Relaxed point defects in AgScO2 (R-3m)

Each is one defect in a periodic cell, named by the atoms that it adds and removes. Nearby atoms may have rearranged, and its site needn't be the most stable one. Unless it was free, the lattice is the bulk crystal's, which may come from another functional.

One Ag vacancy (Ag17O36Sc18), relaxed in r2SCAN:
71
Lattice="-3.2037 -7.3986 6.2013 -8.0092 -0.9248 -6.2013 -16.0185 -11.0979 -18.6039" pbc="T T T"
Sc -22.464 -12.927 -21.752
O -19.228 -11.1 -20.667
Ag -20.826 -13.866 -18.607
Ag -19.259 -11.096 -18.601
O -22.417 -16.647 -16.532
O -20.82 -13.866 -16.533
O -17.624 -13.876 -16.538
O -19.233 -11.089 -16.535
O -16.021 -11.095 -16.473
O -17.631 -8.316 -16.536
Sc -24.019 -17.571 -15.509
Sc -22.42 -14.806 -15.513
Sc -19.217 -14.79 -15.494
Sc -17.584 -12 -15.547
Sc -16.017 -9.288 -15.549
O -20.824 -15.711 -14.467
O -16.018 -12.969 -14.475
O -19.218 -12.941 -14.47
O -17.638 -10.16 -14.468
O -14.398 -10.162 -14.474
O -16.018 -7.4 -14.476
Ag -20.845 -15.691 -12.401
Ag -17.6 -15.694 -12.403
Ag -16.016 -12.958 -12.408
Ag -19.219 -12.946 -12.4
Ag -14.407 -10.17 -12.407
Ag -12.812 -7.402 -12.404
O -17.613 -15.716 -10.338
O -16.014 -12.951 -10.335
O -14.411 -10.178 -10.334
O -12.819 -7.395 -10.331
O -11.219 -4.626 -10.329
Sc -17.63 -13.873 -9.303
Sc -16.017 -11.103 -9.308
Sc -12.804 -11.097 -9.289
Sc -14.427 -8.324 -9.315
Sc -11.215 -8.319 -9.296
Sc -9.602 -5.548 -9.301
O -16.013 -14.796 -8.275
O -14.413 -12.026 -8.272
O -12.82 -9.244 -8.27
O -11.217 -6.47 -8.269
O -9.619 -3.706 -8.266
Ag -14.42 -12.02 -6.2
Ag -12.824 -9.252 -6.197
Ag -9.611 -9.248 -6.201
Ag -11.215 -6.463 -6.196
Ag -8.012 -6.475 -6.204
Ag -9.632 -3.727 -6.201
Ag -6.386 -3.73 -6.203
O -11.214 -12.022 -4.128
O -12.833 -9.259 -4.13
O -9.593 -9.262 -4.136
O -11.213 -6.452 -4.129
O -8.013 -6.48 -4.133
O -6.407 -3.71 -4.137
Sc -11.214 -10.134 -3.055
Sc -9.647 -7.421 -3.057
Sc -8.014 -4.632 -3.109
Sc -4.812 -4.616 -3.091
Sc -3.212 -1.851 -3.094
O -9.601 -11.105 -2.068
O -11.211 -8.326 -2.131
O -7.999 -8.332 -2.069
O -6.411 -5.556 -2.071
O -9.608 -5.545 -2.066
O -4.814 -2.775 -2.072
Ag -7.972 -8.325 -0.003
Ag -6.405 -5.555 0.003
O -8.003 -8.321 2.063
Sc -4.767 -6.495 3.148
